Relaxed point defects in ScHf5N5 (C2/m)

Each is one defect in a periodic cell, named by the atoms that it adds and removes. Nearby atoms may have rearranged, and its site needn't be the most stable one. Unless it was free, the lattice is the bulk crystal's, which may come from another functional.

Ca in place of one Sc atom (CaHf30N30Sc5), relaxed in r2SCAN:
66
Lattice="-3.0054 6.8058 -6.031 -6.0108 0 -12.062 -10.0875 0 -0.0012" pbc="T T T"
Hf -15.076 4.534 -15.076
N -12.053 2.271 -14.062
Hf -7.037 2.275 -14.051
Hf -12.084 4.539 -14.054
N -7.013 4.543 -14.062
Hf -14.054 2.274 -13.051
N -9.01 2.271 -13.048
N -14.055 4.54 -13.046
Hf -9.011 4.538 -13.047
Ca -16.095 0.002 -12.062
N -11.05 0.002 -12.062
N -16.094 2.347 -12.062
Sc -11.051 2.272 -12.061
N -11.051 4.541 -12.061
Sc -16.095 4.554 -12.062
Hf -13.085 0.002 -11.077
N -13.092 2.272 -11.075
Hf -8.048 2.274 -11.072
Hf -13.091 4.538 -11.076
N -8.047 4.54 -11.076
N -8.118 0.002 -11.04
Hf -10.049 0.002 -10.057
Hf -15.065 2.275 -10.072
N -10.048 2.271 -10.06
N -15.088 4.543 -10.061
Hf -10.017 4.539 -10.069
N -15.049 0.002 -9.991
Hf -7.033 0.002 -9.043
Hf -12.07 2.276 -9.045
Hf -7.026 4.533 -9.047
N -9.052 0.002 -8.031
Hf -4.026 0.002 -8.01
Hf -9.079 2.271 -8.023
N -4.008 2.267 -8.031
N -9.048 4.539 -8.031
Hf -4.031 4.535 -8.02
Hf -11.048 0.002 -7.022
N -6.001 0.002 -7.017
N -11.049 2.269 -7.015
Hf -6.005 2.272 -7.016
Hf -11.049 4.536 -7.02
N -6.005 4.539 -7.017
N -13.089 0.002 -6.03
Sc -8.045 0.002 -6.03
Sc -13.089 2.256 -6.031
N -8.045 2.269 -6.03
N -13.089 4.463 -6.031
Sc -8.046 4.538 -6.03
N -10.089 0.002 -5.043
Hf -5.042 0.002 -5.038
Hf -10.085 2.272 -5.045
N -5.042 2.269 -5.045
N -10.086 4.539 -5.044
Hf -5.042 4.535 -5.041
Hf -12.064 0.002 -4.051
N -7.039 0.002 -4.029
N -12.083 2.267 -4.03
Hf -7.012 2.271 -4.038
Hf -12.06 4.535 -4.041
N -7.043 4.539 -4.029
Hf -9.058 0.002 -3.017
Hf -4.021 2.277 -3.016
N -1.041 0.002 -2.069
Hf -6.042 0.002 -2.004
N -7.974 0.002 -1.021
Hf -3.006 0.002 -0.983

Ca in place of one Hf atom (CaHf29N30Sc6), relaxed in r2SCAN:
66
Lattice="-3.0054 6.8058 -6.031 -6.0108 0 -12.062 -10.0875 0 -0.0012" pbc="T T T"
Hf -15.079 4.527 -15.078
N -12.057 2.287 -14.062
Hf -7.038 2.268 -14.061
N -7.017 4.541 -14.06
Hf -12.135 4.55 -14.039
Hf -14.058 2.259 -13.057
N -9.02 2.288 -13.061
N -14.068 4.533 -13.04
Hf -8.99 4.557 -13.006
Sc -11.059 2.279 -12.067
N -6.011 2.254 -12.057
Sc -16.094 4.527 -12.059
N -11.054 4.552 -12.068
Hf -13.057 0 -11.094
N -8.093 0 -11.143
Hf -8.075 2.249 -11.119
N -13.084 2.273 -11.085
Hf -13.095 4.547 -11.069
N -8.045 4.518 -11.064
N -15.021 0 -10.083
Hf -10.032 0 -10.076
Hf -15.018 2.256 -10.087
N -10.049 2.265 -10.065
N -15.096 4.519 -10.064
Hf -10.028 4.538 -10.064
Ca -7.03 0 -9.047
Hf -12.074 2.279 -9.047
Hf -7.03 4.469 -9.047
N -9.127 0 -8.011
Hf -4.028 0 -8.018
Hf -9.129 2.256 -8.008
N -4.011 2.265 -8.029
N -9.052 4.519 -8.031
Hf -4.032 4.538 -8.03
Hf -11.091 0 -7.001
N -5.967 0 -6.95
Hf -5.985 2.249 -6.975
N -11.063 2.273 -7.009
Hf -11.053 4.547 -7.026
N -6.015 4.518 -7.03
Sc -8.05 0 -6.022
N -3.018 0 -6.009
Sc -13.089 2.279 -6.028
N -8.049 2.254 -6.037
Sc -8.053 4.527 -6.036
N -3.006 4.552 -6.026
N -10.079 4.533 -5.054
Hf -5.07 4.557 -5.088
N -10.101 0 -5.044
Hf -5.023 0 -4.986
Hf -10.089 2.259 -5.038
N -5.04 2.288 -5.033
Hf -12.013 4.55 -4.056
Hf -12.073 0 -4.03
N -7.04 0 -4.025
N -12.09 2.287 -4.033
Hf -7.022 2.268 -4.033
N -7.043 4.541 -4.034
Hf -9.068 0 -3.016
Hf -4.025 2.337 -3.016
Hf -6.064 0 -2.003
N -1.009 0 -2.007
N -8.036 0 -0.989
Hf -3.026 0 -1.046
Sc -10.086 0 -0.011
N -5.031 0 -0.023

Ca in place of one N atom (CaHf30N29Sc6), relaxed in r2SCAN:
66
Lattice="-3.0054 6.8058 -6.031 -6.0108 0 -12.062 -10.0875 0 -0.0012" pbc="T T T"
Hf -15.986 6.8 -17.15
N -11.017 6.803 -17.084
Hf -13.028 6.79 -16.076
Hf -15.072 4.546 -15.074
Hf -10.286 6.67 -14.762
Hf -7.017 2.28 -14.059
N -17.078 4.514 -14.035
Hf -12.103 4.48 -14.027
N -12.167 6.78 -13.96
Hf -7.051 6.795 -14.01
Hf -14.051 2.243 -13.024
N -8.991 2.264 -13.038
N -14.07 4.532 -13.032
Hf -9.014 4.526 -13.046
Hf -14.082 6.801 -13.034
N -9.034 6.791 -12.949
Sc -6.012 4.533 -12.065
N -6.033 6.805 -12.053
N -5.991 2.231 -12.024
Sc -11.031 2.271 -12.049
N -11.043 4.518 -12.023
Sc -11.067 6.802 -11.99
N -13.004 2.29 -11.089
N -8.035 4.53 -11.066
Hf -13.055 4.55 -11.085
Hf -8.047 6.802 -11.057
Hf -8.045 2.266 -11.044
Ca -5.781 0.406 -10.4
Hf -10.002 4.516 -10.061
N -15.091 4.629 -10.062
N -10.016 6.805 -10.051
N -10.036 2.258 -10.048
Hf -14.903 2.549 -10.008
Hf -12.05 2.246 -9.037
Hf -7.024 4.539 -9.022
N -14.052 2.279 -7.982
Hf -9.081 2.282 -8.005
N -9.024 4.535 -8.029
Hf -4.012 4.527 -8.023
Hf -6.013 2.249 -7.055
N -10.947 6.792 -7.097
N -11.051 2.262 -7.001
Hf -11.017 4.524 -7.027
N -5.977 4.544 -6.999
Sc -13.023 6.694 -6.507
Sc -13.09 2.28 -6.03
N -8.036 2.269 -6.014
N -13.065 4.515 -6.031
Sc -8.02 4.521 -6.02
N -8 6.8 -6.041
N -10.033 4.518 -5.067
N -10.094 0.007 -5.04
Hf -10.067 2.273 -5.048
N -5.044 2.277 -5.05
Hf -5.002 4.571 -5
Hf -12.069 0.017 -4.051
N -12.078 2.257 -4.029
Hf -6.991 2.283 -4.039
Hf -11.992 4.456 -4.03
N -7.042 4.519 -4.021
Hf -9.015 0 -3.076
Hf -4.006 2.28 -3.011
N -11.142 0.007 -2.13
Hf -6.025 0 -2.007
N -6.027 2.252 -1.999
Hf -3.001 0 -0.966

Pt in place of one Sc atom (Hf30N30PtSc5), relaxed in r2SCAN:
66
Lattice="-3.0054 6.8058 -6.031 -6.0108 0 -12.062 -10.0875 0 -0.0012" pbc="T T T"
Hf -16.124 6.8 -17.171
N -11.231 6.763 -17.065
Hf -13.106 6.797 -16.081
N -17.96 6.664 -15.911
Hf -15.082 4.509 -15.086
Hf -12.089 4.525 -14.069
N -7.029 4.526 -14.083
N -12.054 6.791 -14.075
Hf -7.026 6.801 -14.026
Hf -14.071 2.245 -13.061
N -14.058 4.527 -13.058
Hf -9.021 4.522 -13.051
Hf -14.054 6.804 -13.07
N -9.011 6.792 -13.062
N -9.002 2.249 -13.046
N -16.117 2.492 -12.175
Sc -11.051 2.26 -12.077
N -11.058 4.535 -12.068
Sc -16.1 4.573 -12.074
N -16.095 6.796 -12.07
Sc -11.052 6.8 -12.068
Pt -5.875 0.55 -11.516
N -13.094 2.269 -11.08
Hf -8.053 2.268 -11.076
Hf -13.079 4.545 -11.097
N -8.061 4.53 -11.091
N -13.097 6.802 -11.078
Hf -8.054 6.8 -11.071
N -10.053 2.261 -10.078
Hf -10.021 4.531 -10.075
N -15.069 4.563 -10.064
Hf -15.074 6.798 -10.098
N -10.051 6.794 -10.066
Hf -15.022 2.388 -10.008
Hf -7.05 0.002 -9.06
Hf -7.023 4.518 -9.061
Hf -12.057 2.28 -9.047
Hf -12.068 6.799 -9.008
Hf -9.007 6.794 -8.065
N -4.073 6.779 -8.138
N -14.083 2.269 -8.039
Hf -9.076 2.259 -8.036
N -9.046 4.53 -8.042
Hf -4.005 4.581 -7.978
N -10.924 6.757 -7.131
N -11.053 2.265 -7.022
Hf -6.003 2.269 -7.014
Hf -11.07 4.537 -7.029
N -5.996 4.54 -7.011
Hf -5.991 6.789 -7
N -13.092 4.418 -6.05
Sc -13.091 2.238 -6.041
N -8.046 2.262 -6.038
Sc -8.048 4.531 -6.04
N -8.062 6.798 -6.036
Hf -10.089 2.259 -5.06
N -5.041 2.264 -5.054
N -10.107 4.537 -5.051
Hf -5.022 4.543 -5.052
Hf -12.098 4.514 -4.084
N -12.082 2.249 -4.034
Hf -7.015 2.263 -4.039
N -7.047 4.536 -4.04
Hf -4.029 2.263 -3.032
Hf -1.03 2.221 -1.992
N -6.049 2.253 -2.007

Pt in place of one Hf atom (Hf29N30PtSc6), relaxed in r2SCAN:
66
Lattice="-3.0054 6.8058 -6.031 -6.0108 0 -12.062 -10.0875 0 -0.0012" pbc="T T T"
Sc -9.03 6.797 -18.062
N -11.113 6.75 -17.213
Hf -16.036 6.796 -17.135
N -13.029 4.55 -16.08
N -17.982 6.745 -16.117
Hf -12.971 6.801 -16.098
Hf -15.075 4.502 -15.077
N -12.056 2.267 -14.063
N -7.035 4.55 -14.073
Hf -7.092 6.801 -14.055
Hf -12.107 4.56 -14.041
N -12.169 6.745 -14.037
Hf -14.05 2.245 -13.068
N -9.018 2.266 -13.08
N -14.056 4.527 -13.053
Hf -9.005 4.559 -13.019
Hf -14.115 6.796 -13.019
N -8.95 6.749 -12.94
N -16.093 2.25 -12.069
Sc -11.052 2.266 -12.085
Sc -16.098 4.509 -12.065
N -11.048 4.555 -12.083
Sc -11.033 6.797 -12.091
N -6.028 6.792 -12.048
N -13.06 2.241 -11.087
Hf -8.071 2.253 -11.147
Hf -13.088 4.533 -11.074
N -8.049 4.498 -11.08
N -13.099 6.791 -11.082
Hf -8.011 6.782 -10.982
N -10.039 2.247 -10.069
Hf -15.015 2.267 -10.097
N -15.095 4.498 -10.068
Hf -10.023 4.522 -10.064
Hf -15.078 6.778 -10.058
N -10.047 6.793 -10.059
Pt -7.026 1.045 -9.045
Hf -12.07 2.287 -9.046
Hf -7.026 4.461 -9.045
Hf -12.07 6.78 -9.046
N -4.013 2.247 -8.022
Hf -9.125 2.267 -7.995
N -9.044 4.499 -8.024
Hf -4.03 4.522 -8.027
Hf -9.062 6.778 -8.035
N -4.006 6.793 -8.031
Hf -6.042 6.782 -7.109
N -11.08 2.241 -7.005
Hf -11.052 4.533 -7.018
N -6.004 4.498 -7.011
N -11.041 6.791 -7.01
Hf -5.981 2.253 -6.944
N -8.047 2.25 -6.023
Sc -3 2.266 -6.005
Sc -8.042 4.509 -6.027
N -3.005 4.555 -6.008
N -8.024 6.792 -6.043
Hf -5.048 4.559 -5.072
Hf -10.09 2.245 -5.024
N -5.034 2.266 -5.011
N -10.083 4.527 -5.039
Hf -12.033 4.56 -4.051
N -12.084 2.266 -4.029
Hf -7.015 2.255 -4.011
Hf -4.021 2.328 -3.014
Hf -1.026 2.255 -2.018

Pt in place of one N atom (Hf30N29PtSc6), relaxed in r2SCAN:
66
Lattice="-3.0054 6.8058 -6.031 -6.0108 0 -12.062 -10.0875 0 -0.0012" pbc="T T T"
Hf -15.091 4.554 -15.09
N -12.043 2.275 -14.073
Hf -12.099 4.52 -14.06
Hf -7.026 2.28 -14.045
N -7.005 4.521 -14.036
Hf -14.047 2.276 -13.064
N -8.994 2.275 -13.04
N -14.065 4.547 -13.044
Hf -9.018 4.551 -13.048
N -16.096 2.314 -12.075
Sc -11.032 2.296 -12.077
N -11.057 4.539 -12.051
Sc -6.014 4.539 -12.062
Hf -12.916 0.002 -11.21
N -8.07 0.002 -11.086
N -13.048 2.298 -11.102
Hf -8.035 2.26 -11.055
N -8.06 4.534 -11.073
Hf -13.068 4.559 -11.095
Hf -10.035 0.002 -10.076
N -10.06 2.28 -10.069
Hf -15.033 2.482 -10.092
Hf -10.019 4.523 -10.07
N -15.081 4.614 -10.06
Pt -5.051 0.002 -10.02
Hf -12.086 2.256 -9.059
Hf -7.033 4.539 -9.043
Hf -7.271 0.002 -8.919
N -9.156 0.002 -7.972
Hf -9.094 2.289 -8.029
N -4 2.289 -8.005
N -9.038 4.535 -8.041
Hf -4.02 4.53 -8.014
Hf -3.966 0.002 -7.822
Hf -11.061 0.002 -7
N -6.032 0.002 -6.965
N -11.06 2.263 -7.013
Hf -6.013 2.259 -7.017
Hf -11.041 4.534 -7.032
N -5.988 4.535 -7.009
Sc -8.056 0.002 -6.001
N -8.052 2.271 -6.02
Sc -3.008 2.271 -6.031
N -13.091 4.497 -6.044
Sc -8.027 4.514 -6.046
N -3.004 0.002 -5.938
Hf -10.062 2.251 -5.064
N -10.043 4.512 -5.071
N -10.084 0.002 -5.033
Hf -5.065 0.002 -4.993
N -5.054 2.276 -5.042
Hf -5.03 4.55 -5.025
Hf -12.027 4.328 -4.061
Hf -12.046 0.002 -4.023
N -7.051 0.002 -4.03
N -12.075 2.196 -4.029
Hf -7.013 2.287 -4.039
N -7.055 4.53 -4.038
Hf -9.033 0.002 -3.021
Hf -4.027 2.271 -3.012
N -11.09 0.002 -2.048
Hf -6.039 0.002 -2.04
N -8.006 0.002 -1.039
Hf -3.011 0.002 -0.987
Sc -10.149 0.003 -0.176
N -4.984 0.002 -0.052

Sr in place of one Sc atom (Hf30N30Sc5Sr), relaxed in r2SCAN:
66
Lattice="-3.0054 6.8058 -6.031 -6.0108 0 -12.062 -10.0875 0 -0.0012" pbc="T T T"
Hf -15.077 4.526 -15.077
N -12.053 2.27 -14.065
Hf -7.042 2.284 -14.056
Hf -12.088 4.537 -14.054
N -7.018 4.545 -14.063
Hf -14.05 2.282 -13.058
N -9.016 2.271 -13.049
N -14.056 4.542 -13.048
Hf -9.016 4.536 -13.046
Sc -11.055 2.274 -12.063
N -6.011 2.412 -12.062
N -11.055 4.541 -12.063
Sc -6.011 4.564 -12.062
Hf -13.075 0 -11.082
N -13.093 2.271 -11.076
Hf -8.059 2.282 -11.068
Hf -13.093 4.536 -11.08
N -8.053 4.542 -11.077
N -8.184 0 -11.013
Hf -15.067 2.284 -10.069
N -10.056 2.27 -10.06
N -15.091 4.545 -10.062
Hf -10.021 4.537 -10.071
Hf -10.077 0 -10.049
N -15.011 0 -9.935
Hf -7.044 0 -9.036
Hf -12.072 2.28 -9.046
Hf -7.032 4.526 -9.048
N -9.059 0 -8.032
Hf -4.025 0 -8
Hf -9.083 2.269 -8.023
N -4.013 2.261 -8.032
N -9.047 4.536 -8.034
Hf -4.036 4.522 -8.025
Hf -11.049 0 -7.026
N -6.003 0 -7.018
N -11.051 2.264 -7.017
Hf -6.011 2.269 -7.015
Hf -11.045 4.524 -7.027
N -6.011 4.534 -7.018
Sc -8.049 0 -6.032
N -3.005 0 -6.031
Sc -3.005 2.241 -6.031
N -8.049 2.265 -6.032
N -3.005 4.394 -6.031
Sc -8.049 4.531 -6.032
N -10.095 0 -5.045
Hf -5.049 0 -5.037
Hf -10.087 2.269 -5.049
N -5.048 2.264 -5.046
N -10.088 4.534 -5.045
Hf -5.053 4.524 -5.037
Hf -12.074 0 -4.063
N -7.039 0 -4.032
N -12.086 2.261 -4.031
Hf -7.016 2.269 -4.04
Hf -12.062 4.522 -4.038
N -7.051 4.536 -4.029
Hf -9.054 0 -3.027
Hf -4.027 2.28 -3.017
N -1.087 0 -2.128
Hf -6.022 0 -2.014
N -7.915 0 -1.05
Hf -3.023 0 -0.981
N -5.044 0 -0.001
Sr 0 0 0

Sr in place of one Hf atom (Hf29N30Sc6Sr), relaxed in r2SCAN:
66
Lattice="-3.0054 6.8058 -6.031 -6.0108 0 -12.062 -10.0875 0 -0.0012" pbc="T T T"
Hf -15.079 4.522 -15.078
N -12.058 2.292 -14.062
Hf -7.035 2.27 -14.063
N -7.011 4.541 -14.057
Hf -12.148 4.547 -14.036
Hf -14.059 2.258 -13.061
N -9.022 2.29 -13.068
N -14.073 4.534 -13.037
Hf -8.983 4.557 -12.994
Sc -11.059 2.285 -12.072
N -6.009 2.25 -12.059
Sc -6.006 4.521 -12.053
N -11.057 4.556 -12.065
N -8.127 0 -11.205
Hf -13.039 0 -11.107
Hf -8.083 2.248 -11.131
N -13.08 2.272 -11.089
Hf -13.094 4.548 -11.065
N -8.043 4.516 -11.057
N -14.95 0 -10.106
Hf -10.052 0 -10.09
Hf -15.005 2.259 -10.09
N -10.054 2.264 -10.068
N -15.095 4.514 -10.064
Hf -10.031 4.535 -10.061
Sr -7.03 0 -9.047
Hf -12.074 2.284 -9.047
Hf -7.03 4.448 -9.047
N -9.198 0 -7.988
Hf -4.008 0 -8.003
Hf -9.143 2.259 -8.005
N -4.006 2.264 -8.026
N -9.052 4.514 -8.031
Hf -4.029 4.535 -8.032
Hf -11.108 0 -6.988
Hf -5.977 2.248 -6.963
N -11.067 2.272 -7.006
Hf -11.053 4.548 -7.03
N -6.017 4.516 -7.037
N -5.933 0 -6.889
Sc -8.057 0 -6
N -3.024 0 -5.992
N -8.051 2.25 -6.034
Sc -3.001 2.285 -6.022
Sc -8.054 4.521 -6.041
N -3.003 4.556 -6.028
N -10.075 4.534 -5.058
Hf -5.077 4.557 -5.1
N -10.105 0 -5.038
Hf -5.012 0 -4.959
Hf -10.089 2.258 -5.034
N -5.038 2.29 -5.026
Hf -11.999 4.547 -4.059
Hf -12.07 0 -4.027
N -7.04 0 -4.018
N -12.09 2.292 -4.033
Hf -7.025 2.27 -4.03
N -7.049 4.541 -4.037
Hf -9.068 0 -3.016
Hf -4.025 2.358 -3.016
Hf -6.067 0 -2.006
N -1.009 0 -2.014
Hf -3.037 0 -1.073
N -8.032 0 -0.995
Sc -10.08 0 -0.033
N -5.026 0 -0.04

Sr in place of one N atom (Hf30N29Sc6Sr), relaxed in r2SCAN:
66
Lattice="-3.0054 6.8058 -6.031 -6.0108 0 -12.062 -10.0875 0 -0.0012" pbc="T T T"
Hf -8.001 4.575 -16.054
Hf -15.034 4.44 -15.102
Hf -7.063 2.272 -14.051
N -7.028 4.595 -14.062
N -12.097 2.274 -14.035
Hf -12.068 4.531 -14.043
N -9.056 2.204 -13.042
Hf -14.089 2.283 -13.042
Hf -9.122 4.319 -13.029
N -14.037 4.508 -13.026
N -11.085 0.002 -12.061
Sc -11.095 2.26 -12.059
N -6.031 2.266 -12.058
Sc -6.039 4.561 -12.062
N -11.099 4.505 -12.033
Hf -13.085 0.002 -11.172
N -8.1 0.002 -11.107
N -13.118 2.291 -11.097
Hf -8.072 2.265 -11.068
Hf -13.105 4.521 -11.056
N -8.057 4.527 -11.077
N -10.066 2.264 -10.06
Hf -10.021 4.545 -10.074
N -5.02 4.532 -10.054
N -15.051 0.002 -9.995
Hf -10.135 0.002 -10.035
Hf -4.995 2.235 -10.023
Hf -7.195 0.002 -9.168
Hf -12.029 2.37 -9.071
Hf -7.064 4.533 -9.057
Hf -13.275 0.002 -8.424
N -9.088 0.002 -8.04
N -4.023 2.215 -8.031
Hf -9.063 2.279 -8.012
N -9.092 4.536 -8.004
Hf -4.057 4.538 -8.021
Sr -5.264 0.002 -7.295
Hf -10.956 0.002 -6.97
N -11.032 2.302 -6.995
Hf -6.116 2.491 -6.999
Hf -11.084 4.527 -7.011
N -6.05 4.606 -7.011
N -13.067 0.002 -6.084
Sc -8.113 0.002 -5.972
Sc -3.034 2.249 -6.031
N -8.094 2.305 -6.002
Sc -8.089 4.55 -6.028
N -3.025 4.543 -6.027
N -10.112 4.519 -5.066
N -10.081 0.002 -4.986
Hf -10.1 2.289 -5.025
N -5.051 2.283 -5.046
Hf -5.067 4.546 -5.038
Hf -4.964 0.002 -4.634
Hf -12.073 0.002 -4.031
N -7.092 0.002 -3.973
Hf -7.015 2.265 -4.043
N -2.015 2.278 -4.023
N -7.06 4.546 -4.03
Hf -9.1 0.002 -2.992
Hf -4.059 2.277 -3.026
Hf -6.108 0.002 -1.984
N -1.035 0.002 -1.997
N -8.121 0.002 -1.017
Hf -3.033 0.002 -0.988
Sc -0.025 0.002 -0.008

Au in place of one Sc atom (AuHf30N30Sc5), relaxed in r2SCAN:
66
Lattice="-3.0054 6.8058 -6.031 -6.0108 0 -12.062 -10.0875 0 -0.0012" pbc="T T T"
Hf -16.103 6.8 -17.158
N -11.243 6.781 -17.032
Hf -13.123 6.803 -16.065
N -17.948 6.761 -15.942
Hf -15.079 4.518 -15.079
Hf -10.054 6.8 -15.093
Hf -12.086 4.535 -14.061
N -7.021 4.538 -14.076
N -12.059 6.802 -14.071
Hf -7.022 2.249 -14.039
Hf -14.06 2.258 -13.069
N -9.009 6.803 -13.06
N -8.996 2.259 -13.043
N -14.055 4.531 -13.049
Hf -9.012 4.529 -13.048
Sc -11.051 2.266 -12.068
N -16.091 2.458 -12.1
N -11.054 4.54 -12.064
Sc -16.096 4.583 -12.063
N -16.093 6.804 -12.063
Sc -11.053 6.804 -12.061
Au -5.992 0.231 -11.805
N -13.111 2.257 -11.086
Hf -8.051 2.269 -11.064
Hf -13.091 4.532 -11.083
N -8.051 4.533 -11.081
N -13.098 6.804 -11.069
Hf -15.075 2.293 -10.07
N -10.05 2.265 -10.066
N -15.078 4.542 -10.057
Hf -10.02 4.538 -10.07
N -10.047 6.803 -10.061
Hf -7.022 4.525 -9.052
Hf -12.068 2.286 -9.047
Hf -12.062 6.801 -9.013
Hf -8.989 6.803 -8.067
N -4.075 6.785 -8.146
Hf -4.021 0.005 -7.981
Hf -9.081 2.268 -8.027
N -4.011 2.265 -8.047
N -9.045 4.536 -8.039
Hf -4.013 4.556 -7.996
N -10.903 6.784 -7.124
Hf -11.05 0 -7.031
N -11.051 2.27 -7.015
Hf -6.004 2.273 -7.018
Hf -11.062 4.541 -7.03
N -5.991 4.543 -7.014
Hf -5.993 6.801 -6.993
N -13.087 4.413 -6.05
Sc -13.089 2.24 -6.034
N -8.046 2.264 -6.034
Sc -8.044 4.536 -6.036
N -8.048 6.804 -6.038
Hf -10.089 2.27 -5.05
N -5.042 2.273 -5.052
N -10.101 4.543 -5.052
Hf -5.044 0.001 -5.034
Hf -5.026 4.542 -5.044
Hf -12.068 0 -4.065
Hf -12.084 4.538 -4.071
N -12.074 2.263 -4.024
Hf -7.01 2.267 -4.041
N -7.044 4.536 -4.033
Hf -4.018 2.28 -3.022
N -6.042 2.264 -2.007

Au in place of one Hf atom (AuHf29N30Sc6), relaxed in r2SCAN:
66
Lattice="-3.0054 6.8058 -6.031 -6.0108 0 -12.062 -10.0875 0 -0.0012" pbc="T T T"
Sc -9.026 6.791 -18.078
N -11.129 6.74 -17.233
Hf -16.038 6.802 -17.132
N -13.03 4.551 -16.084
N -17.964 6.727 -16.123
Hf -12.998 6.792 -16.105
Hf -15.075 4.491 -15.077
N -12.057 2.277 -14.057
N -7.033 4.551 -14.069
Hf -12.111 4.556 -14.037
N -12.187 6.727 -14.031
Hf -7.066 6.792 -14.047
Hf -14.054 2.249 -13.056
N -9.015 2.278 -13.06
N -14.059 4.526 -13.047
Hf -8.997 4.556 -13.009
Hf -14.112 6.802 -13.023
N -8.935 6.74 -12.919
Sc -11.05 2.276 -12.075
N -11.047 4.557 -12.077
Sc -11.037 6.791 -12.075
N -6.013 2.238 -12.045
Sc -6.011 4.514 -12.049
N -6.023 6.801 -12.048
N -13.078 2.252 -11.077
Hf -8.061 2.253 -11.117
Hf -13.095 4.532 -11.066
N -8.047 4.518 -11.072
N -13.098 6.795 -11.081
Hf -8.01 6.804 -10.983
N -10.028 2.24 -10.059
Hf -15.039 2.262 -10.083
N -15.094 4.522 -10.065
Hf -10.014 4.531 -10.057
Hf -15.072 6.801 -10.059
N -10.047 6.8 -10.059
Au -7.026 0.758 -9.045
Hf -12.07 2.292 -9.046
Hf -7.026 4.508 -9.045
Hf -12.07 6.794 -9.046
N -4.024 2.24 -8.032
Hf -9.101 2.263 -8.009
N -9.045 4.522 -8.027
Hf -4.038 4.531 -8.034
Hf -9.068 6.801 -8.033
N -4.006 6.8 -8.032
Hf -6.043 6.804 -7.108
N -11.062 2.252 -7.015
Hf -5.991 2.252 -6.973
Hf -11.045 4.532 -7.026
N -6.005 4.518 -7.019
N -11.042 6.795 -7.011
N -8.039 2.238 -6.045
Sc -3.002 2.276 -6.016
Sc -8.042 4.513 -6.042
N -3.006 4.557 -6.014
N -8.029 6.801 -6.043
Hf -5.055 4.555 -5.082
Hf -10.086 2.249 -5.036
N -5.037 2.278 -5.031
N -10.082 4.526 -5.046
Hf -12.029 4.556 -4.055
N -12.083 2.277 -4.035
Hf -7.013 2.26 -4.023
Hf -4.021 2.341 -3.014
Hf -1.029 2.26 -2.006

Au in place of one N atom (AuHf30N29Sc6), relaxed in r2SCAN:
66
Lattice="-3.0054 6.8058 -6.031 -6.0108 0 -12.062 -10.0875 0 -0.0012" pbc="T T T"
Hf -15.091 4.564 -15.089
N -12.042 2.272 -14.073
Hf -12.102 4.513 -14.057
Hf -7.025 2.282 -14.045
N -7.001 4.521 -14.037
Hf -14.045 2.272 -13.061
Hf -9.022 4.551 -13.061
N -8.988 2.273 -13.036
N -14.066 4.547 -13.044
N -16.092 2.314 -12.076
Sc -11.03 2.295 -12.077
Sc -6.014 4.537 -12.062
N -11.057 4.536 -12.049
Hf -12.896 0.002 -11.219
N -8.062 0.002 -11.087
N -13.05 2.29 -11.1
N -8.063 4.535 -11.078
Hf -13.065 4.561 -11.096
Hf -8.027 2.26 -11.044
Hf -10.026 0.002 -10.075
N -10.059 2.281 -10.069
Hf -15.015 2.512 -10.094
Hf -10.019 4.521 -10.07
N -15.089 4.625 -10.057
Au -5.076 0.002 -10.027
Hf -12.085 2.246 -9.058
Hf -7.036 4.545 -9.04
Hf -7.299 0.002 -8.899
N -9.168 0.002 -7.966
Hf -9.097 2.297 -8.026
N -3.995 2.289 -8.006
N -9.037 4.538 -8.042
Hf -4.019 4.528 -8.014
Hf -3.961 0.002 -7.805
Hf -11.061 0.002 -6.997
N -6.033 0.002 -6.967
N -11.061 2.263 -7.013
Hf -6.017 2.258 -7.031
Hf -11.039 4.538 -7.029
N -5.983 4.537 -7.005
Sc -8.059 0.002 -6
N -8.052 2.274 -6.018
Sc -3.009 2.273 -6.03
N -13.087 4.496 -6.045
Sc -8.025 4.515 -6.046
N -3.006 0.002 -5.941
Hf -10.059 2.249 -5.065
N -10.044 4.52 -5.069
N -10.083 0.002 -5.033
Hf -5.073 0.002 -4.994
N -5.058 2.275 -5.047
Hf -5.022 4.55 -5.013
Hf -12.01 4.298 -4.063
Hf -12.047 0.002 -4.023
N -7.051 0.002 -4.032
N -12.084 2.185 -4.026
Hf -7.013 2.289 -4.039
N -7.054 4.529 -4.038
Hf -9.032 0.002 -3.027
Hf -4.031 2.265 -3.01
N -11.093 0.002 -2.057
Hf -6.044 0.002 -2.038
N -8.014 0.002 -1.037
Hf -3.011 0.002 -0.982
Sc -10.153 0.002 -0.21
N -4.974 0.002 -0.052
